Relaxed structures from a DFT study of interstitial H in amorphous Ga-Zn oxide (Ga:Zn = 1:1)

They can include metastable forms and reference structures, such as a clean host or a free molecule. Learned potentials proposed many of the starting structures, and made any amorphous part.

A periodic cell (Ga36O90Zn36), relaxed in r2SCAN:
162
Lattice="12.65 0 0 0 12.65 0 0 0 12.65" pbc="T T T"
O 7.87 7.168 0.075
O 5.387 3.434 0.152
O 7.181 10.002 0.162
Zn 10.643 0.134 0.444
O 10.145 9.183 0.378
O 5.623 0.467 0.585
Ga 6.505 8.322 0.581
O 11.189 6.548 0.682
Ga 3.907 12.315 0.715
Ga 9.246 3.155 0.842
Ga 3.934 4.247 0.943
O 4.264 10.516 0.874
Zn 6.999 11.805 0.92
Zn 9.531 7.431 1.049
O 10.651 1.952 1.097
O 2.578 2.98 1.125
Zn 2.55 9.481 1.141
Ga 6.167 2.149 1.195
Zn 11.686 9.85 1.194
O 0.879 10.574 1.243
O 1.163 5.905 1.284
O 7.893 2.258 1.796
O 9.641 4.587 1.924
Ga 12.066 5.566 1.959
O 11.256 11.75 2.011
O 4.005 5.669 2.073
O 0.567 1.138 2.288
O 3.316 0.275 2.359
O 6.191 8.329 2.405
Ga 0.423 11.953 2.4
Ga 2.321 1.795 2.504
Ga 11.704 2.261 2.52
Ga 2.367 6.421 2.541
O 2.324 8.273 2.632
O 12.479 3.902 2.678
O 5.245 2.433 2.798
Zn 5.512 6.569 2.974
O 9.145 7.244 2.983
O 6.418 11.82 2.992
O 11.589 9.183 3.097
O 6.74 5.068 3.16
Ga 8.588 5.389 3.185
Zn 5.334 10.052 3.202
Zn 5.02 0.516 3.336
Zn 10.463 10.905 3.548
Zn 8.58 2.109 3.707
O 11.85 6.376 3.671
Zn 0.8 9.265 3.703
O 8.716 10.195 3.733
Ga 10.7 7.789 3.918
Zn 7.781 8.537 3.873
O 0.924 11.23 4.014
O 9.167 0.306 4.053
O 10.729 2.312 4.132
Ga 6.028 3.586 4.064
O 2.208 2.444 4.194
Zn 1.056 3.948 4.23
O 2.048 5.649 4.196
O 3.707 10.369 4.182
Ga 7.84 11.717 4.223
Zn 3.224 8.575 4.519
O 4.516 7.092 4.657
O 9.205 4.814 4.789
Zn 10.937 4.201 4.894
O 6.229 9.446 4.927
O 7.254 2.637 5.022
O 4.346 0.748 5.156
O 4.566 3.845 5.182
Zn 0.521 6.473 5.237
O 7.477 7.149 5.226
Ga 10.622 0.827 5.339
O 1.433 8.294 5.283
O 11.103 11.608 5.268
Zn 3.624 5.527 5.438
Ga 3.527 2.369 5.467
Zn 3.437 11.57 5.601
O 12.594 4.449 5.734
O 10.578 8.367 5.668
Ga 0.323 11.783 5.672
Ga 5.875 7.764 5.765
O 12.492 1 5.99
O 7.347 12.072 6.021
Zn 8.245 5.727 6.25
Zn 5.722 0.464 6.467
Zn 10.786 10.134 6.622
Zn 6.383 10.367 6.559
O 1.934 12.24 6.632
O 9.625 1.251 6.85
Zn 7.186 3.205 6.991
O 2.602 2.495 7.103
O 6.673 5.042 7.084
Zn 0.967 8.568 7.148
O 0.129 10.429 7.096
O 4.791 11.386 7.105
Ga 1.205 1.245 7.232
O 3.043 5.595 7.248
O 12.546 6.842 7.177
Ga 10.765 7.351 7.231
O 9.777 5.878 7.397
O 5.107 8.075 7.37
Ga 8.601 12.47 7.414
Zn 0.024 4.874 7.608
O 6.029 1.833 7.68
O 9.478 10.931 7.719
Zn 3.47 7.237 8.217
O 7.085 9.757 8.174
Ga 2.989 4.047 8.27
Zn 10.097 2.226 8.507
O 10.403 8.648 8.479
Ga 1.097 11.267 8.535
O 2.124 8.556 8.646
O 0.547 0.46 8.814
O 8.537 3.402 8.775
O 11.378 3.773 8.83
Zn 5.962 5.341 8.779
O 1.302 4.183 8.917
Ga 8.758 9.516 8.861
Ga 4.465 11.117 8.886
Ga 6.018 8.446 9.046
O 7.876 0.169 9.081
Zn 9.788 4.965 9.058
Ga 6.307 1.093 9.325
O 4.513 4.108 9.251
O 2.733 11.566 9.296
O 4.972 6.878 9.599
O 10.48 0.923 9.842
O 7.703 8.052 9.842
O 4.902 9.67 9.903
O 5.088 12.542 9.902
O 0.378 10.334 9.98
Zn 11.304 9.455 10.079
Ga 0.031 3.712 10.161
Zn 3.26 0.465 10.339
Ga 12.169 0.704 10.408
Ga 1.443 8.593 10.413
O 9.482 10.328 10.444
Ga 7.819 3.519 10.505
O 7.071 5.217 10.471
Zn 9.142 12.404 10.494
O 6.339 2.415 10.594
O 9.874 6.16 10.621
O 3.218 2.295 10.771
Ga 4.688 3.348 10.949
O 2.387 7.043 10.936
O 12.324 7.992 10.889
Ga 8.111 6.656 10.952
O 0.295 2.212 11.143
Ga 4.159 6.674 11.233
O 12.603 5.053 11.382
Ga 11.466 6.495 11.502
O 9.07 3.256 11.73
Zn 4.264 9.683 11.69
O 2.283 9.602 11.795
O 12.069 12.217 11.835
O 3.627 4.973 11.874
Zn 1.102 11.208 11.866
Zn 1.632 5.699 12.06
O 2.512 0.047 12.21
Zn 1.914 2.034 12.176
Ga 8.915 10.218 12.217
O 4.946 7.898 12.359
O 8.849 12.089 12.498

A periodic cell (Ga36HO90Zn36, charge -1), relaxed in r2SCAN:
163
Lattice="12.65 0 0 0 12.65 0 0 0 12.65" pbc="T T T"
O 7.872 7.209 0.126
O 7.175 10.017 0.171
O 10.189 9.233 0.324
Zn 10.661 0.115 0.398
O 5.607 0.464 0.444
Ga 6.5 8.349 0.649
Ga 9.258 3.129 0.741
O 11.208 6.575 0.744
Ga 3.921 12.326 0.756
Zn 7.05 11.855 0.93
Ga 6.129 2.147 0.983
O 4.255 10.527 0.96
O 10.67 1.947 1.052
O 2.549 3.001 1.123
Ga 4.059 4.149 1.077
Zn 9.556 7.527 1.057
Zn 2.541 9.466 1.186
Zn 11.693 9.873 1.247
O 0.897 10.605 1.237
O 1.199 5.846 1.348
O 7.867 2.127 1.546
O 9.572 4.553 1.81
Ga 12.121 5.629 2.026
O 11.284 11.82 2.013
O 4.074 5.661 2.143
O 0.629 1.155 2.298
O 3.481 0.359 2.413
O 5.024 2.814 2.405
Ga 0.447 11.96 2.419
Ga 2.399 1.817 2.52
Ga 11.724 2.218 2.486
O 6.17 8.327 2.461
Ga 2.427 6.415 2.564
O 2.393 8.256 2.683
O 12.345 3.922 2.821
O 6.5 11.898 2.859
O 9.153 7.279 2.952
Ga 8.674 5.42 3.112
Zn 5.54 6.595 3.09
O 11.672 9.238 3.124
Zn 5.295 10.137 3.121
Zn 8.501 1.601 3.315
O 6.828 5.094 3.268
Zn 5.221 0.662 3.352
Zn 10.452 10.985 3.55
O 11.972 6.542 3.647
O 8.839 10.036 3.554
Zn 0.888 9.245 3.764
Ga 5.96 3.573 3.859
Ga 10.693 7.86 3.904
O 10.634 2.155 4.029
Zn 7.726 8.495 3.969
O 0.988 11.243 4.013
O 9.129 0.033 4.13
O 6.811 1.985 4.247
O 2.287 2.456 4.218
O 2.065 5.626 4.213
O 3.737 10.322 4.221
Zn 1.098 3.918 4.278
Ga 7.733 11.359 4.278
O 9.573 5.154 4.648
Zn 11.016 4.015 4.705
Zn 3.377 8.538 4.688
O 6.52 9.916 4.725
O 4.644 7.015 4.844
O 4.461 0.763 5.182
O 4.657 3.807 5.171
Zn 0.521 6.478 5.248
O 1.527 8.27 5.346
O 11.179 11.597 5.283
Ga 10.589 0.772 5.351
Zn 3.599 5.447 5.431
O 7.525 7.19 5.377
Ga 3.588 2.332 5.532
Zn 3.539 11.635 5.598
O 12.58 4.415 5.725
O 10.591 8.403 5.673
Ga 0.387 11.819 5.664
Zn 6.305 1.065 5.931
H 7.967 3.804 5.88
O 12.48 1.052 5.959
Zn 8.368 5.558 6.116
O 7.308 12.082 6.08
Ga 5.951 7.049 6.244
Zn 6.197 10.255 6.544
Zn 10.831 10.152 6.629
O 1.968 12.338 6.59
O 9.611 1.228 6.853
O 2.591 2.549 7.113
O 0.187 10.448 7.105
O 4.573 11.044 7.106
Ga 1.185 1.281 7.214
O 6.409 5.512 7.223
O 12.496 6.835 7.164
Ga 10.711 7.358 7.209
Zn 0.964 8.553 7.18
Zn 7.183 3.594 7.254
O 3.049 5.648 7.25
O 5.109 8.139 7.438
Ga 8.568 12.428 7.402
O 6.047 2.072 7.514
O 9.673 5.932 7.475
Zn 12.563 4.862 7.584
O 9.527 10.947 7.739
O 7.09 9.785 8.156
Ga 2.921 4.108 8.264
Zn 3.459 7.292 8.264
Zn 9.992 2.254 8.496
O 10.39 8.638 8.497
Ga 1.049 11.273 8.585
O 2.073 8.535 8.718
O 0.503 0.478 8.79
O 8.475 3.522 8.817
O 11.309 3.791 8.85
Ga 8.754 9.53 8.834
O 1.229 4.218 8.895
Ga 4.365 11.139 8.865
O 7.838 0.262 9.035
Zn 5.839 5.502 9.011
Ga 6.245 1.185 9.107
Zn 9.778 5.033 9.136
Ga 5.998 8.561 9.122
O 4.42 4.205 9.286
O 2.653 11.567 9.399
O 4.986 0.039 9.669
O 4.872 7.03 9.745
O 10.43 0.962 9.84
O 7.676 8.093 9.887
O 4.956 9.822 9.999
O 0.332 10.328 10.018
Zn 11.261 9.453 10.11
Ga 12.636 3.732 10.161
Zn 3.228 0.508 10.351
Ga 12.127 0.732 10.378
O 6.26 2.452 10.446
O 9.443 10.362 10.429
Ga 7.729 3.549 10.536
Ga 1.407 8.583 10.482
Zn 9.071 12.442 10.465
O 7.039 5.273 10.558
O 9.856 6.189 10.708
O 3.136 2.339 10.765
Ga 4.613 3.377 10.93
O 12.287 7.999 10.926
Ga 8.098 6.714 11.006
O 0.264 2.227 11.131
O 2.307 7.036 11.066
O 12.575 5.037 11.424
Ga 4.08 6.712 11.381
O 9.073 3.217 11.633
Ga 11.47 6.503 11.567
Zn 4.267 9.715 11.75
O 2.287 9.615 11.83
O 12.087 12.248 11.807
Zn 1.116 11.23 11.871
O 3.599 4.991 12.006
Zn 1.642 5.573 12.126
Zn 1.868 2.048 12.201
Ga 8.898 10.234 12.205
O 2.524 0.072 12.256
O 4.913 7.942 12.462
O 8.849 12.111 12.478
O 5.465 3.512 12.629

A periodic cell (Ga36HO90Zn36, charge -1), relaxed in HSE06:
163
Lattice="12.65 0 0 0 12.65 0 0 0 12.65" pbc="T T T"
O 7.87 7.218 0.117
O 7.185 10.014 0.178
O 10.186 9.232 0.333
Zn 10.667 0.121 0.4
O 5.61 0.47 0.453
Ga 9.25 3.125 0.744
O 11.204 6.557 0.736
Ga 6.502 8.352 0.65
Ga 3.925 12.332 0.754
O 4.25 10.539 0.942
Zn 7.047 11.852 0.924
Ga 6.129 2.154 0.98
O 10.663 1.95 1.065
O 2.552 3 1.119
Ga 4.059 4.15 1.072
Zn 9.556 7.517 1.056
Zn 2.544 9.482 1.188
O 0.897 10.614 1.242
Zn 11.688 9.874 1.26
O 1.199 5.855 1.355
O 7.861 2.124 1.547
O 9.53 4.566 1.787
Ga 12.126 5.641 2.027
O 11.286 11.818 2.014
O 4.068 5.662 2.136
O 0.627 1.155 2.299
O 3.486 0.373 2.403
O 5.029 2.827 2.395
Ga 0.442 11.962 2.422
Ga 2.395 1.82 2.513
Ga 11.727 2.221 2.487
O 6.174 8.324 2.46
Ga 2.43 6.421 2.563
O 2.389 8.258 2.679
O 12.335 3.929 2.809
O 6.508 11.897 2.864
O 9.158 7.276 2.956
Ga 8.662 5.42 3.109
Zn 5.535 6.593 3.093
O 11.675 9.237 3.128
Zn 5.312 10.134 3.144
Zn 8.481 1.592 3.318
O 6.82 5.092 3.275
Zn 5.221 0.661 3.35
O 11.957 6.544 3.646
O 8.852 10.037 3.582
Zn 10.456 10.996 3.558
Zn 0.892 9.253 3.765
Ga 5.951 3.574 3.858
Ga 10.69 7.87 3.903
O 10.66 2.147 4.037
Zn 7.728 8.498 3.977
O 0.976 11.251 4.016
O 9.132 0.038 4.134
O 6.795 1.987 4.244
O 2.284 2.467 4.204
O 2.066 5.635 4.208
O 3.745 10.313 4.226
Zn 1.094 3.932 4.262
Ga 7.742 11.362 4.281
O 9.548 5.116 4.637
Zn 11.016 4.017 4.7
Zn 3.37 8.532 4.693
O 6.535 9.926 4.735
O 4.645 7.012 4.853
O 4.455 0.767 5.177
O 4.646 3.799 5.162
Zn 0.517 6.484 5.242
O 1.522 8.274 5.348
O 11.181 11.606 5.291
Ga 10.597 0.777 5.356
Zn 3.596 5.446 5.431
O 7.513 7.188 5.377
Ga 3.575 2.329 5.519
Zn 3.545 11.633 5.603
O 12.581 4.424 5.714
O 10.59 8.405 5.672
Ga 0.386 11.825 5.67
Zn 6.295 1.064 5.931
H 7.946 3.797 5.873
O 12.483 1.047 5.978
Zn 8.368 5.565 6.11
O 7.32 12.092 6.08
Ga 5.951 7.04 6.253
Zn 10.829 10.159 6.632
Zn 6.219 10.276 6.554
O 1.969 12.339 6.578
O 9.619 1.224 6.856
O 2.592 2.542 7.106
O 0.189 10.456 7.112
O 4.582 11.04 7.108
Ga 1.195 1.269 7.219
O 6.411 5.51 7.234
O 12.486 6.838 7.159
Ga 10.707 7.362 7.204
Zn 0.956 8.554 7.183
Zn 7.175 3.592 7.267
O 3.058 5.641 7.254
Ga 8.575 12.432 7.405
O 6.059 2.057 7.522
O 9.676 5.938 7.466
O 5.115 8.121 7.452
Zn 12.562 4.864 7.574
O 9.52 10.945 7.742
O 7.096 9.772 8.159
Ga 2.922 4.103 8.258
Zn 3.461 7.287 8.277
Zn 9.996 2.256 8.502
O 10.384 8.639 8.49
Ga 1.04 11.271 8.598
O 2.058 8.517 8.723
O 0.51 0.474 8.793
O 8.478 3.521 8.823
O 11.312 3.8 8.847
Ga 8.754 9.528 8.839
O 1.23 4.208 8.878
Ga 4.364 11.135 8.861
O 7.842 0.258 9.035
Zn 5.831 5.504 9.021
Ga 6.252 1.176 9.111
Zn 9.775 5.035 9.124
Ga 6 8.56 9.124
O 4.412 4.202 9.288
O 2.654 11.567 9.381
O 4.994 0.029 9.662
O 10.439 0.956 9.837
O 4.872 7.03 9.76
O 7.673 8.085 9.885
O 4.955 9.82 9.992
O 0.328 10.324 10.021
Ga 12.642 3.741 10.149
Zn 11.262 9.438 10.103
Zn 3.245 0.498 10.354
Ga 12.133 0.743 10.377
O 6.259 2.454 10.436
O 9.441 10.349 10.434
Ga 7.728 3.547 10.536
Ga 1.403 8.579 10.487
Zn 9.081 12.432 10.46
O 7.05 5.27 10.556
O 9.854 6.186 10.704
O 3.144 2.333 10.758
Ga 4.612 3.371 10.923
O 12.285 7.99 10.925
Ga 8.098 6.713 11.005
O 0.269 2.239 11.116
O 2.315 7.047 11.083
O 12.587 5.047 11.405
Ga 4.082 6.713 11.392
O 9.052 3.195 11.642
Ga 11.467 6.494 11.561
Zn 4.257 9.707 11.742
O 2.279 9.614 11.827
O 12.099 12.267 11.806
Zn 1.119 11.235 11.878
O 3.602 4.997 12.01
Zn 1.643 5.586 12.132
Zn 1.876 2.048 12.189
Ga 8.903 10.232 12.209
O 2.537 0.076 12.25
O 4.92 7.944 12.463
O 8.859 12.103 12.474
O 5.454 3.504 12.621

A periodic cell (Ga36HO90Zn36, charge +1), relaxed in r2SCAN:
163
Lattice="12.65 0 0 0 12.65 0 0 0 12.65" pbc="T T T"
O 5.42 3.465 0.096
O 7.898 7.216 0.122
O 7.204 10.039 0.153
O 10.166 9.228 0.382
Zn 10.671 0.149 0.45
O 5.632 0.464 0.544
Ga 6.528 8.37 0.594
O 11.207 6.598 0.749
Ga 3.915 12.312 0.713
Ga 9.279 3.175 0.904
Ga 3.958 4.236 0.935
O 4.291 10.522 0.893
Zn 7.028 11.832 0.917
O 10.658 1.951 1.147
Ga 6.166 2.143 1.113
O 2.586 2.991 1.092
Zn 9.552 7.499 1.095
Zn 2.567 9.488 1.143
Zn 11.715 9.879 1.2
O 0.908 10.598 1.247
O 1.167 5.908 1.301
O 7.861 2.302 1.788
O 9.691 4.595 1.988
Ga 12.073 5.574 1.997
O 11.291 11.774 2.024
O 4.021 5.643 2.093
O 0.609 1.16 2.333
O 3.329 0.281 2.354
O 6.222 8.371 2.418
Ga 0.461 11.973 2.414
Ga 2.369 1.827 2.493
Ga 11.743 2.27 2.542
Ga 2.382 6.416 2.543
O 5.12 2.484 2.65
O 2.342 8.27 2.627
O 12.507 3.913 2.704
Zn 5.511 6.626 2.931
O 9.16 7.265 3.032
O 6.445 11.859 2.984
O 6.756 5.127 3.075
O 11.608 9.2 3.104
Ga 8.607 5.415 3.215
Zn 5.367 10.08 3.181
Zn 5.038 0.545 3.316
Zn 10.477 10.931 3.552
Zn 8.637 2.108 3.667
O 11.85 6.376 3.715
Zn 0.819 9.28 3.701
Ga 5.989 3.618 3.819
O 8.734 10.206 3.765
Ga 10.731 7.816 3.944
Zn 7.814 8.53 3.924
O 0.965 11.239 4.024
O 9.198 0.315 4.063
O 10.738 2.336 4.136
O 2.32 2.541 4.163
O 2.072 5.656 4.209
O 3.747 10.368 4.162
Ga 7.859 11.74 4.224
Zn 1.065 3.953 4.262
Zn 3.235 8.584 4.497
O 4.531 7.099 4.642
O 7.141 2.588 4.785
O 9.18 4.78 4.818
Zn 10.944 4.228 4.896
O 6.271 9.447 4.931
O 4.364 0.754 5.132
Zn 0.547 6.494 5.248
Ga 10.66 0.853 5.34
O 4.733 3.839 5.258
O 7.452 7.08 5.277
O 1.456 8.313 5.284
O 11.133 11.633 5.274
Zn 3.643 5.523 5.409
Ga 3.578 2.381 5.476
Zn 3.422 11.565 5.563
O 12.6 4.462 5.749
O 10.579 8.395 5.69
Ga 0.35 11.803 5.671
Ga 5.867 7.793 5.753
O 12.53 1.034 5.968
O 7.36 12.096 6.023
Zn 8.319 5.731 6.301
Zn 5.669 0.352 6.497
Zn 6.569 3.216 6.522
Zn 10.808 10.171 6.636
Zn 6.45 10.361 6.564
O 1.964 12.27 6.622
O 9.665 1.299 6.847
O 2.617 2.533 7.087
O 0.157 10.456 7.101
O 4.783 11.303 7.077
Ga 1.23 1.266 7.224
O 3.124 5.602 7.233
O 12.582 6.875 7.183
Zn 1.006 8.603 7.151
Ga 10.805 7.392 7.25
O 7.062 4.779 7.438
O 5.17 8.02 7.397
Ga 8.628 12.52 7.397
O 9.842 5.902 7.462
O 5.879 1.828 7.617
Zn 0.056 4.91 7.612
O 9.486 10.973 7.716
Zn 3.492 7.249 8.23
O 7.098 9.804 8.211
H 8.033 3.987 8.299
Ga 3.003 4.066 8.263
Zn 10.172 2.27 8.469
O 10.43 8.691 8.494
Ga 1.113 11.298 8.541
O 2.151 8.562 8.657
O 0.558 0.491 8.806
O 11.429 3.797 8.843
O 1.337 4.253 8.933
Zn 5.97 5.379 8.866
Ga 8.784 9.559 8.87
Ga 4.481 11.118 8.877
O 7.903 0.289 9.043
O 8.668 3.545 8.979
Ga 6.046 8.47 9.069
O 4.535 4.122 9.229
Zn 9.988 5.099 9.182
Ga 6.306 1.16 9.27
O 2.756 11.587 9.284
O 4.99 6.899 9.63
O 10.488 0.989 9.843
O 7.732 8.073 9.847
O 5.122 12.572 9.845
O 4.914 9.683 9.912
O 0.406 10.363 9.985
Zn 11.328 9.498 10.1
Ga 0.083 3.75 10.181
Zn 3.297 0.477 10.325
Ga 12.177 0.74 10.404
Ga 1.472 8.623 10.426
O 9.501 10.385 10.441
O 6.356 2.471 10.548
Zn 9.141 12.466 10.482
O 7.077 5.276 10.571
O 3.224 2.312 10.735
Ga 7.805 3.594 10.684
O 9.909 6.245 10.717
Ga 4.678 3.376 10.93
O 12.354 8.049 10.933
Ga 8.136 6.719 11.004
O 2.404 7.072 10.969
O 0.314 2.24 11.145
Ga 4.172 6.701 11.266
O 12.611 5.095 11.396
Ga 11.515 6.564 11.581
Zn 4.288 9.702 11.702
O 9.124 3.283 11.794
O 2.311 9.637 11.801
O 12.085 12.248 11.827
O 3.636 4.989 11.875
Zn 1.118 11.235 11.865
Zn 1.652 5.714 12.08
O 2.541 0.06 12.193
Zn 1.936 2.034 12.159
Ga 8.941 10.265 12.214
O 4.968 7.92 12.386
O 8.866 12.137 12.491

A periodic cell (Ga36HO90Zn36, charge +1), relaxed in HSE06:
163
Lattice="12.65 0 0 0 12.65 0 0 0 12.65" pbc="T T T"
O 5.408 3.453 0.095
O 7.899 7.225 0.117
O 7.214 10.037 0.161
O 10.169 9.226 0.381
Zn 10.673 0.155 0.45
O 5.634 0.463 0.553
Ga 6.531 8.374 0.597
O 11.206 6.572 0.739
Ga 3.917 12.315 0.71
Ga 9.268 3.172 0.907
Ga 3.955 4.237 0.929
O 4.28 10.529 0.873
Zn 7.033 11.833 0.913
O 10.656 1.959 1.149
Ga 6.162 2.143 1.112
O 2.587 2.992 1.092
Zn 9.557 7.49 1.091
Zn 2.562 9.506 1.147
Zn 11.704 9.887 1.22
O 1.18 5.902 1.301
O 0.902 10.612 1.25
O 7.857 2.282 1.78
O 9.65 4.591 1.987
Ga 12.096 5.593 1.998
O 11.287 11.781 2.031
O 4.02 5.645 2.081
O 3.333 0.292 2.344
O 0.606 1.164 2.335
O 6.224 8.369 2.417
Ga 0.452 11.978 2.418
Ga 2.366 1.827 2.488
Ga 11.742 2.273 2.538
Ga 2.39 6.422 2.54
O 2.336 8.27 2.623
O 5.133 2.483 2.652
O 12.475 3.926 2.72
Zn 5.511 6.622 2.933
O 9.168 7.266 3.031
O 6.449 11.857 2.997
O 6.753 5.126 3.087
O 11.604 9.211 3.114
Ga 8.601 5.42 3.224
Zn 5.384 10.077 3.21
Zn 5.036 0.545 3.312
Zn 10.473 10.942 3.567
Zn 8.627 2.083 3.656
O 11.871 6.41 3.696
Zn 0.815 9.287 3.708
Ga 5.991 3.615 3.822
O 8.734 10.206 3.778
Ga 10.73 7.824 3.943
Zn 7.818 8.527 3.929
O 0.953 11.249 4.025
O 9.194 0.304 4.083
O 10.742 2.313 4.132
O 2.322 2.546 4.153
O 2.081 5.662 4.202
O 3.754 10.357 4.174
Ga 7.857 11.732 4.237
Zn 1.072 3.964 4.253
Zn 3.228 8.575 4.494
O 4.536 7.1 4.647
O 7.154 2.608 4.784
O 9.202 4.808 4.818
Zn 10.951 4.205 4.857
O 6.282 9.443 4.948
O 4.368 0.758 5.13
Zn 0.547 6.499 5.242
O 4.729 3.829 5.251
O 7.447 7.074 5.274
O 1.453 8.318 5.286
O 11.137 11.638 5.286
Ga 10.661 0.85 5.352
Zn 3.65 5.521 5.406
Ga 3.572 2.377 5.467
Zn 3.428 11.566 5.565
O 12.597 4.474 5.731
O 10.579 8.399 5.686
Ga 0.35 11.809 5.676
Ga 5.872 7.79 5.755
O 12.528 1.033 5.982
O 7.359 12.094 6.031
Zn 8.318 5.726 6.303
Zn 5.664 0.35 6.499
Zn 6.571 3.208 6.528
Zn 10.81 10.178 6.648
Zn 6.45 10.365 6.579
O 1.964 12.275 6.609
O 9.666 1.292 6.855
O 2.618 2.527 7.078
O 0.164 10.464 7.107
O 4.784 11.304 7.082
Ga 1.236 1.257 7.225
O 3.135 5.6 7.231
O 12.568 6.877 7.176
Ga 10.798 7.399 7.243
Zn 0.997 8.6 7.154
O 7.066 4.769 7.443
O 5.186 8.009 7.4
Ga 8.625 12.52 7.402
O 9.824 5.929 7.479
O 5.889 1.817 7.621
Zn 0.04 4.908 7.596
O 9.479 10.976 7.722
Zn 3.502 7.249 8.234
O 7.108 9.787 8.211
H 8.032 3.988 8.306
Ga 3 4.066 8.25
Zn 10.162 2.271 8.48
O 10.431 8.702 8.483
Ga 1.103 11.297 8.554
O 2.141 8.544 8.661
O 0.56 0.489 8.805
O 11.424 3.805 8.84
O 1.33 4.239 8.905
Zn 5.968 5.368 8.873
Ga 8.786 9.557 8.874
Ga 4.475 11.119 8.876
O 7.901 0.29 9.045
O 8.661 3.548 8.985
Ga 6.051 8.47 9.072
O 4.52 4.124 9.23
Zn 9.979 5.1 9.179
Ga 6.308 1.159 9.274
O 2.754 11.592 9.268
O 4.995 6.901 9.635
O 10.493 0.984 9.843
O 7.733 8.07 9.85
O 5.122 12.57 9.836
O 4.917 9.686 9.903
O 0.403 10.358 9.988
Zn 11.33 9.483 10.095
Ga 0.086 3.757 10.163
Zn 3.307 0.472 10.33
Ga 12.179 0.749 10.402
Ga 1.469 8.616 10.428
O 9.499 10.373 10.446
O 6.347 2.479 10.537
Zn 9.148 12.454 10.475
O 7.083 5.277 10.575
O 3.226 2.309 10.735
Ga 7.797 3.595 10.685
O 9.906 6.24 10.721
Ga 4.67 3.376 10.926
O 12.354 8.035 10.927
Ga 8.136 6.721 11.006
O 2.417 7.08 10.981
O 0.318 2.251 11.126
Ga 4.18 6.702 11.267
O 12.624 5.101 11.373
Ga 11.514 6.553 11.574
Zn 4.275 9.69 11.693
O 9.097 3.267 11.803
O 2.301 9.631 11.799
O 12.095 12.267 11.826
O 3.647 4.993 11.874
Zn 1.12 11.238 11.869
Zn 1.656 5.718 12.075
O 2.55 0.063 12.189
Zn 1.937 2.033 12.151
Ga 8.944 10.26 12.217
O 4.982 7.92 12.379
O 8.875 12.127 12.488
